Relaxed surfaces of ScIrSn (P-62m)

Miller indices refer to the conventional cell with roughly a = 7.4 Å, c = 3.5 Å. A slab's termination, or an adsorbate's site, needn't be the most stable one. Unless it was free, the lattice is the bulk crystal's, which may come from another functional.

A (11-21) slab (9 Ir, 9 Sc and 9 Sn atoms), relaxed in RPBE with the first 13 atoms held:
27
Lattice="8.3812 0 0 -1.9848 8.1428 0 0 0 21.3507" pbc="T T F"
Ir 7.062 2.148 6.54
Ir 0.414 7.37 6.54
Sc 4.426 1.251 6.644
Sc 0.167 4.596 6.644
Sn 5.423 4.296 6.682
Sn 2.89 6.287 6.682
Sn 1.298 1.653 6.886
Sc 5.857 7.456 7.086
Ir 2.897 3.687 7.536
Ir 5.661 0.094 8.78
Ir -1.25 5.522 8.78
Sc 7.128 2.61 9.053
Sc 0.848 7.543 9.053
Sn 4.127 2.263 9.515
Sn 1.221 4.546 9.515
Sc 4.294 5.467 9.503
Sn 6.236 7.939 9.93
Ir 1.506 1.917 9.951
Ir 5.613 3.65 11.308
Ir 2.216 6.318 11.308
Sc 5.663 0.522 11.547
Sc -0.834 5.626 11.547
Sc 2.764 3.519 11.941
Sn 2.539 0.315 12.224
Sn -0.296 2.541 12.224
Ir 6.213 7.909 12.552
Sn 4.591 5.845 12.724

A (11-21) slab with C added as an adsorbate (1 C, 9 Ir, 9 Sc and 9 Sn atoms), relaxed in RPBE with the first 14 atoms held:
28
Lattice="8.3812 0 0 -1.9848 8.1428 0 0 0 21.3507" pbc="T T F"
Sn 4.623 5.885 6.113
Ir 6.241 7.945 6.322
Sn 2.557 0.26 6.571
Sn -0.353 2.546 6.571
Sc 2.762 3.516 6.883
Sc 5.618 0.554 7.319
Sc -0.792 5.589 7.319
Ir 5.591 3.646 7.531
Ir 2.218 6.295 7.531
Ir 1.471 1.872 8.78
Sn 6.18 7.868 8.911
Sc 4.303 5.478 9.327
Sn 4.109 2.293 9.36
Sn 1.254 4.535 9.36
Sc 0.904 7.611 9.776
Sc 7.203 2.512 9.878
Ir 5.638 0.056 10.033
Ir 7.042 5.416 9.991
Ir 2.878 3.683 11.331
C -0.672 6.361 11.498
Sc 5.738 7.667 11.821
Sc 4.531 1.301 12.184
Sn 5.405 4.258 12.211
Sn 2.942 6.323 12.218
Sc 0.271 4.413 12.326
Sn 1.495 1.703 12.539
Ir 7.213 2.179 12.471
Ir 0.48 7.399 12.511

A (11-21) slab with C added as an adsorbate (1 C, 9 Ir, 9 Sc and 9 Sn atoms), relaxed in RPBE with the first 13 atoms held:
28
Lattice="8.3812 0 0 -1.9848 8.1428 0 0 0 21.3507" pbc="T T F"
Ir 7.062 2.148 6.54
Ir 0.414 7.37 6.54
Sc 4.426 1.251 6.644
Sc 0.167 4.596 6.644
Sn 5.423 4.296 6.682
Sn 2.89 6.287 6.682
Sn 1.298 1.653 6.886
Sc 5.857 7.456 7.086
Ir 2.897 3.687 7.536
Ir 5.661 0.094 8.78
Ir -1.25 5.522 8.78
Sc 7.128 2.61 9.053
Sc 0.848 7.543 9.053
Sc 4.316 5.494 9.417
Sn 4.107 2.258 9.566
Sn 1.221 4.525 9.566
Sn 6.214 7.911 9.886
Ir 1.475 1.878 9.993
Ir 5.397 3.814 11.446
Ir 2.427 6.147 11.446
Sc 5.699 0.526 11.535
Sc -0.839 5.661 11.535
C 3.896 4.96 11.727
Sc 2.465 3.137 12.128
Sn 2.754 0.092 12.314
Sn -0.563 2.698 12.314
Ir 0.052 0.066 12.418
Sn 4.958 6.312 13.519

A (11-21) slab (9 Ir, 9 Sc and 9 Sn atoms), relaxed in RPBE with the first 14 atoms held:
27
Lattice="8.3812 0 0 -1.9848 8.1428 0 0 0 21.3507" pbc="T T F"
Sn 4.623 5.885 6.113
Ir 6.241 7.945 6.322
Sn 2.557 0.26 6.571
Sn -0.353 2.546 6.571
Sc 2.762 3.516 6.883
Sc 5.618 0.554 7.319
Sc -0.792 5.589 7.319
Ir 5.591 3.646 7.531
Ir 2.218 6.295 7.531
Ir 1.471 1.872 8.78
Sn 6.18 7.868 8.911
Sc 4.303 5.478 9.327
Sn 4.109 2.293 9.36
Sn 1.254 4.535 9.36
Sc 7.154 2.594 9.789
Sc 0.824 7.565 9.79
Ir 5.653 0.081 10.08
Ir -1.261 5.511 10.084
Ir 2.891 3.68 11.314
Sc 5.847 7.453 11.76
Sn 1.295 1.652 11.975
Sc 4.417 1.236 12.207
Sn 5.416 4.288 12.162
Sc 0.154 4.585 12.209
Sn 2.883 6.278 12.164
Ir 7.059 2.147 12.308
Ir 0.413 7.368 12.307
